Relaxed structures from a DFT study of CH2C(CH2)NC(CH2)N adsorbed on Ni-terminated δ-Ni2Si(100) (axes b < a < c)

They can include metastable forms and reference structures, such as a clean host or a free molecule. Learned potentials proposed many of the starting structures, and made any amorphous part.

A slab (C5H6N2Ni48Si24), relaxed in rev-vdW-DF2 with the first 32 atoms held:
85
Lattice="10.2355 0 0 -0.551 10.2207 0 0 0 22.5" pbc="T T F"
Ni 0.311 1.679 6
Ni 7.85 4.234 6
Ni 5.154 6.789 6
Ni 2.457 9.344 6
Ni 4.737 0.949 6.646
Ni 2.041 3.504 6.646
Ni 9.58 6.059 6.646
Ni 6.883 8.614 6.646
Si 9.008 0.055 6.872
Si 6.311 2.61 6.872
Si 3.615 5.165 6.872
Si 0.918 7.72 6.872
Si 2.542 1.332 7.232
Si -0.155 3.887 7.232
Si 7.384 6.443 7.232
Si 4.687 8.998 7.232
Ni 8.507 2.226 7.459
Ni 5.81 4.782 7.459
Ni 3.114 7.337 7.459
Ni 0.417 9.892 7.459
Ni 6.777 0.401 8.104
Ni 4.081 2.956 8.104
Ni 1.384 5.511 8.104
Ni 8.923 8.067 8.104
Ni 0.762 2.154 8.508
Ni 8.3 4.709 8.508
Ni 5.604 7.264 8.508
Ni 2.907 9.819 8.508
Ni 9.268 0.329 9.154
Ni 6.571 2.884 9.154
Ni 3.874 5.439 9.154
Ni 1.178 7.994 9.154
Si 4.974 1.205 9.239
Si 2.291 3.777 9.399
Si 9.841 6.324 9.363
Si 7.142 8.881 9.354
Si 8.764 2.487 9.728
Si 6.036 5.046 9.785
Si 3.338 7.589 9.771
Si 0.642 10.14 9.786
Ni 7.619 6.691 9.929
Ni 4.938 9.263 9.937
Ni 2.771 1.578 9.97
Ni 0.084 4.124 9.965
Ni 4.453 3.433 10.543
Ni 1.785 5.925 10.523
Ni 9.326 8.487 10.519
Ni 7.31 0.855 10.59
Ni 7.905 4.238 11.024
Ni 5.172 6.878 11.043
Ni 2.562 9.45 11.017
Ni 0.215 1.717 11.129
Ni 4.816 1.018 11.441
Ni 9.534 6.018 11.597
Ni 6.813 8.614 11.6
Ni 2.062 3.338 11.67
Si 6.352 2.651 11.826
Ni 3.024 7.297 12.133
Si 8.97 0.024 12.182
Ni 5.785 4.816 12.203
Si 3.526 5.1 12.189
Ni 0.399 9.814 12.158
Si -0.155 3.847 12.293
Si 7.356 6.462 12.264
Si 0.801 7.608 12.293
Si 2.563 1.168 12.364
Si 4.605 8.993 12.353
Ni 8.429 2.271 12.646
Ni 6.821 0.373 12.937
Ni 1.357 5.439 12.881
Ni 8.86 8.062 12.89
Ni 4.266 3.064 13.054
N 3.664 1.33 13.744
C 3.871 9.254 14.24
C 4.58 0.506 14.257
H 2.832 8.92 14.329
N 5.874 0.921 14.549
C 7.647 2.513 14.545
C 6.221 2.232 14.685
C 5.25 3.287 14.822
H 7.923 3.539 14.817
H 4.542 8.752 14.947
H 8.27 1.755 15.041
H 5.681 4.274 15.013
H 4.376 3.067 15.447

A slab (C5H6N2Ni48Si24), relaxed in rev-vdW-DF2 with the first 32 atoms held:
85
Lattice="10.2355 0 0 -0.551 10.2207 0 0 0 22.5" pbc="T T F"
Ni 0.311 1.679 6
Ni 7.85 4.234 6
Ni 5.154 6.789 6
Ni 2.457 9.344 6
Ni 4.737 0.949 6.646
Ni 2.041 3.504 6.646
Ni 9.58 6.059 6.646
Ni 6.883 8.614 6.646
Si 9.008 0.055 6.872
Si 6.311 2.61 6.872
Si 3.615 5.165 6.872
Si 0.918 7.72 6.872
Si 2.542 1.332 7.232
Si -0.155 3.887 7.232
Si 7.384 6.443 7.232
Si 4.687 8.998 7.232
Ni 8.507 2.226 7.459
Ni 5.81 4.782 7.459
Ni 3.114 7.337 7.459
Ni 0.417 9.892 7.459
Ni 6.777 0.401 8.104
Ni 4.081 2.956 8.104
Ni 1.384 5.511 8.104
Ni 8.923 8.067 8.104
Ni 0.762 2.154 8.508
Ni 8.3 4.709 8.508
Ni 5.604 7.264 8.508
Ni 2.907 9.819 8.508
Ni 9.268 0.329 9.154
Ni 6.571 2.884 9.154
Ni 3.874 5.439 9.154
Ni 1.178 7.994 9.154
Si 9.824 6.319 9.23
Si 4.987 1.219 9.34
Si 2.292 3.774 9.383
Si 7.146 8.875 9.385
Si 8.743 2.464 9.76
Si 6.044 5.024 9.782
Si 3.373 7.579 9.779
Si 0.633 10.165 9.788
Ni 2.764 1.591 9.949
Ni 0.082 4.129 9.932
Ni 4.936 9.251 9.93
Ni 7.624 6.68 9.971
Ni 4.468 3.456 10.545
Ni 1.821 5.927 10.525
Ni 7.266 0.831 10.557
Ni 9.322 8.53 10.556
Ni 7.927 4.245 10.944
Ni 5.268 6.825 11.039
Ni 2.481 9.381 11.017
Ni 0.241 1.756 11.11
Ni 9.627 6.045 11.43
Ni 4.682 0.876 11.566
Ni 1.913 3.506 11.658
Ni 6.912 8.555 11.658
Si 6.216 2.51 11.972
Si 0.944 7.744 11.983
Si 3.54 5.069 12.21
Ni 3.171 7.312 12.17
Ni 0.387 9.914 12.216
Si 2.499 1.334 12.277
Ni 5.771 4.696 12.275
Si 4.714 8.964 12.271
Si 8.39 10.205 12.294
Ni 8.4 2.224 12.444
Si 7.514 6.448 12.362
Si 9.997 3.955 12.458
Ni 6.713 0.366 12.897
Ni 4.041 2.875 12.864
Ni 1.41 5.676 12.901
Ni 9.077 7.986 12.972
N 7.116 5.234 13.587
C 8.003 4.37 14.084
N 9.38 4.639 14.152
C 7.735 2.956 14.288
H 6.687 2.745 14.536
C -0.268 5.828 14.587
C 9.22 7.068 14.77
C 1.131 5.731 14.871
H 8.434 2.47 14.979
H 8.187 6.92 15.108
H 1.492 4.754 15.203
H 1.597 6.595 15.348
H 9.761 7.787 15.399

A slab (C5H6N2Ni48Si24), relaxed in rev-vdW-DF2 with the first 32 atoms held:
85
Lattice="10.2355 0 0 -0.551 10.2207 0 0 0 22.5" pbc="T T F"
Ni 0.311 1.679 6
Ni 7.85 4.234 6
Ni 5.154 6.789 6
Ni 2.457 9.344 6
Ni 4.737 0.949 6.646
Ni 2.041 3.504 6.646
Ni 9.58 6.059 6.646
Ni 6.883 8.614 6.646
Si 9.008 0.055 6.872
Si 6.311 2.61 6.872
Si 3.615 5.165 6.872
Si 0.918 7.72 6.872
Si 2.542 1.332 7.232
Si -0.155 3.887 7.232
Si 7.384 6.443 7.232
Si 4.687 8.998 7.232
Ni 8.507 2.226 7.459
Ni 5.81 4.782 7.459
Ni 3.114 7.337 7.459
Ni 0.417 9.892 7.459
Ni 6.777 0.401 8.104
Ni 4.081 2.956 8.104
Ni 1.384 5.511 8.104
Ni 8.923 8.067 8.104
Ni 0.762 2.154 8.508
Ni 8.3 4.709 8.508
Ni 5.604 7.264 8.508
Ni 2.907 9.819 8.508
Ni 9.268 0.329 9.154
Ni 6.571 2.884 9.154
Ni 3.874 5.439 9.154
Ni 1.178 7.994 9.154
Si 4.994 1.21 9.271
Si 2.295 3.778 9.343
Si 9.839 6.328 9.339
Si 7.133 8.89 9.368
Si 0.654 10.143 9.738
Si 8.755 2.455 9.797
Si 6.035 5.043 9.79
Si 3.342 7.58 9.786
Ni 2.773 1.586 9.902
Ni 0.081 4.126 9.934
Ni 7.63 6.705 9.923
Ni 4.911 9.239 9.972
Ni 4.472 3.397 10.529
Ni 1.848 5.936 10.541
Ni 7.201 0.824 10.559
Ni 9.361 8.592 10.585
Ni 7.871 4.259 11.033
Ni 5.196 6.889 11.04
Ni 2.429 9.397 10.981
Ni 0.37 1.567 11.119
Ni 4.722 0.954 11.476
Ni 2.02 3.433 11.581
Ni 9.517 6.006 11.561
Ni 6.87 8.625 11.625
Si 0.828 7.634 12.049
Si 6.293 2.598 12.067
Si 2.546 1.299 12.243
Ni 8.513 2.193 12.222
Ni 5.757 4.799 12.192
Si 3.512 5.061 12.24
Si -0.17 3.842 12.262
Si 7.341 6.444 12.257
Ni 3.036 7.286 12.254
Si 8.446 10.199 12.307
Si 4.749 9.093 12.354
Ni 0.479 9.787 12.614
Ni 4.157 2.912 12.937
Ni 1.299 5.458 12.869
Ni 8.895 7.986 12.914
Ni 6.768 0.488 12.977
N 3.574 8.612 13.544
C 2.746 9.42 14.261
C 1.307 9.106 14.382
H 1.114 8.048 14.605
N 3.628 0.399 14.733
C 4.809 1.04 14.798
C 4.686 2.497 14.818
C 6.111 0.402 14.884
H 5.588 3.038 15.12
H 0.81 9.765 15.106
H 5.543 9.57 15.186
H 3.779 2.839 15.332
H 6.861 0.995 15.423

A slab (C5H6N2Ni48Si24), relaxed in rev-vdW-DF2 with the first 32 atoms held:
85
Lattice="10.2355 0 0 -0.551 10.2207 0 0 0 22.5" pbc="T T F"
Ni 0.311 1.679 6
Ni 7.85 4.234 6
Ni 5.154 6.789 6
Ni 2.457 9.344 6
Ni 4.737 0.949 6.646
Ni 2.041 3.504 6.646
Ni 9.58 6.059 6.646
Ni 6.883 8.614 6.646
Si 9.008 0.055 6.872
Si 6.311 2.61 6.872
Si 3.615 5.165 6.872
Si 0.918 7.72 6.872
Si 2.542 1.332 7.232
Si -0.155 3.887 7.232
Si 7.384 6.443 7.232
Si 4.687 8.998 7.232
Ni 8.507 2.226 7.459
Ni 5.81 4.782 7.459
Ni 3.114 7.337 7.459
Ni 0.417 9.892 7.459
Ni 6.777 0.401 8.104
Ni 4.081 2.956 8.104
Ni 1.384 5.511 8.104
Ni 8.923 8.067 8.104
Ni 0.762 2.154 8.508
Ni 8.3 4.709 8.508
Ni 5.604 7.264 8.508
Ni 2.907 9.819 8.508
Ni 9.268 0.329 9.154
Ni 6.571 2.884 9.154
Ni 3.874 5.439 9.154
Ni 1.178 7.994 9.154
Si 2.295 3.744 9.242
Si 9.826 6.348 9.333
Si 4.994 1.216 9.394
Si 7.139 8.887 9.361
Si 6.06 5.046 9.742
Si 3.353 7.596 9.741
Si 8.753 2.47 9.783
Si 0.659 10.149 9.777
Ni 0.099 4.165 9.867
Ni 2.783 1.577 9.981
Ni 7.615 6.688 9.954
Ni 4.924 9.244 9.954
Ni 7.206 0.832 10.53
Ni 9.314 8.516 10.512
Ni 4.607 3.414 10.595
Ni 1.802 6.017 10.611
Ni 0.425 1.804 11.049
Ni 7.832 4.256 11.039
Ni 5.128 6.792 11.044
Ni 2.495 9.26 11.093
Ni 2.119 3.58 11.459
Ni 4.583 0.903 11.636
Ni 9.57 6.012 11.574
Ni 6.827 8.562 11.601
Si 3.654 5.197 11.875
Si 6.299 2.515 12.102
Si -0.173 3.86 12.145
Si 0.83 7.684 12.107
Ni 0.36 9.903 12.129
Ni 8.519 2.175 12.205
Si 7.395 6.426 12.278
Si 4.632 8.992 12.287
Si 8.354 10.178 12.292
Si 2.382 1.468 12.504
Ni 5.875 4.774 12.528
Ni 3.058 7.361 12.572
Ni 6.706 0.371 12.877
Ni 4.217 2.905 12.938
Ni 8.912 8.029 12.88
Ni 1.253 5.389 13.09
N 3.061 5.763 13.597
C 3.888 4.911 14.293
C 1.846 1.867 14.408
C 5.28 5.249 14.456
H 0.797 1.602 14.587
C 2.139 3.307 14.647
N 3.448 3.627 14.569
H 5.467 6.32 14.581
C 1.105 4.287 14.845
H 2.509 1.24 15.025
H 0.114 3.881 15.065
H 5.837 4.602 15.142
H 1.374 5.14 15.48

A slab (C5H6N2Ni48Si24), relaxed in rev-vdW-DF2 with the first 32 atoms held:
85
Lattice="10.2355 0 0 -0.551 10.2207 0 0 0 22.5" pbc="T T F"
Ni 0.311 1.679 6
Ni 7.85 4.234 6
Ni 5.154 6.789 6
Ni 2.457 9.344 6
Ni 4.737 0.949 6.646
Ni 2.041 3.504 6.646
Ni 9.58 6.059 6.646
Ni 6.883 8.614 6.646
Si 9.008 0.055 6.872
Si 6.311 2.61 6.872
Si 3.615 5.165 6.872
Si 0.918 7.72 6.872
Si 2.542 1.332 7.232
Si -0.155 3.887 7.232
Si 7.384 6.443 7.232
Si 4.687 8.998 7.232
Ni 8.507 2.226 7.459
Ni 5.81 4.782 7.459
Ni 3.114 7.337 7.459
Ni 0.417 9.892 7.459
Ni 6.777 0.401 8.104
Ni 4.081 2.956 8.104
Ni 1.384 5.511 8.104
Ni 8.923 8.067 8.104
Ni 0.762 2.154 8.508
Ni 8.3 4.709 8.508
Ni 5.604 7.264 8.508
Ni 2.907 9.819 8.508
Ni 9.268 0.329 9.154
Ni 6.571 2.884 9.154
Ni 3.874 5.439 9.154
Ni 1.178 7.994 9.154
Si 4.985 1.201 9.29
Si 2.296 3.782 9.367
Si 9.834 6.337 9.371
Si 7.137 8.877 9.392
Si 6.057 5.058 9.725
Si 8.757 2.471 9.766
Si 3.353 7.577 9.768
Si 0.648 10.127 9.775
Ni 2.798 1.603 9.934
Ni 0.078 4.132 9.937
Ni 7.615 6.699 9.952
Ni 4.923 9.244 9.983
Ni 1.773 5.923 10.507
Ni 9.3 8.507 10.53
Ni 7.252 0.785 10.572
Ni 4.525 3.514 10.645
Ni 0.405 1.726 11.026
Ni 7.888 4.335 11.002
Ni 2.519 9.432 11
Ni 5.205 6.72 11.133
Ni 4.763 1.017 11.517
Ni 2.091 3.421 11.617
Ni 9.571 6.045 11.608
Si 6.404 2.668 11.705
Ni 6.769 8.655 11.685
Ni 3.01 7.331 12.095
Ni 8.597 2.256 12.165
Si 3.61 5.198 12.175
Ni 0.345 9.823 12.18
Si 2.48 1.182 12.254
Si -0.083 3.901 12.277
Si 7.365 6.461 12.285
Si 0.814 7.638 12.347
Si 4.599 8.933 12.347
Si 8.363 10.212 12.296
Ni 5.923 4.694 12.6
Ni 1.416 5.474 12.897
Ni 8.861 8.051 12.913
Ni 6.812 0.74 12.996
Ni 4.028 3.232 13.175
N 3.797 1.342 13.395
C 4.807 0.741 14.091
C 4.278 9.476 14.236
H 7.583 3.564 14.316
C 6.55 3.921 14.389
N 5.84 1.522 14.546
H 3.304 9.077 14.558
C 5.549 2.896 14.665
H 5.079 9.141 14.906
H 6.451 4.815 15.021
C 4.273 3.319 15.153
H 4.183 4.347 15.51
H 3.614 2.594 15.635
